Relaxed crystal structures

CeMn2Ge4O12 (P4/nbm), relaxed in r2SCAN+U:
{"group": "P4/nbm", "origin": 2, "cell": {"a": 9.876, "c": 4.912}, "sites": [["Ce", "2a", 0.25, 0.25, 0], ["Mn", "4e", 0, 0, 0], ["Ge", "8l", 0.5245, 0.25, 0.5], ["O", "8m", 0.1303, 0.8697, 0.3279], ["O", "16n", 0.0633, 0.1658, 0.2451]]}

Cu2MgGeO4 (Pmn21), no spin, relaxed in r2SCAN+U:
{"group": "Pmn2_1", "cell": {"a": 6.415, "b": 5.714, "c": 5.163}, "sites": [["Cu", "4b", 0.2928, 0.3813, 0.99], ["Mg", "2a", 0.5, 0.821, 1.0285], ["Ge", "2a", 0, 0.8572, 0.0266], ["O", "4b", 0.224, 0.7075, 0.9182], ["O", "2a", 0, 0.1441, 0.9084], ["O", "2a", 0.5, 0.1374, 0.8723]]}

Li2MgGeO4 (Pmn21), no spin, relaxed in r2SCAN+U:
{"group": "Pmn2_1", "cell": {"a": 6.305, "b": 5.464, "c": 4.982}, "sites": [["Li", "4b", 0.2491, 0.3328, 0.99], ["Mg", "2a", 0.5, 0.832, 0.9896], ["Ge", "2a", 0, 0.8263, -0.0027], ["O", "4b", 0.2307, 0.6762, 0.8851], ["O", "2a", 0, 0.1334, 0.8853], ["O", "2a", 0.5, 0.1695, 0.8508]]}

CeMn2Ge4O12 (P4/nbm), relaxed in r2SCAN:
{"group": "P4/nbm", "origin": 2, "cell": {"a": 9.866, "c": 4.868}, "sites": [["Ce", "2a", 0.25, 0.25, 0], ["Mn", "4e", 0, 0, 0], ["Ge", "8l", 0.526, 0.25, 0.5], ["O", "8m", 0.1318, 0.8682, 0.3221], ["O", "16n", 0.0609, 0.1626, 0.2446]]}
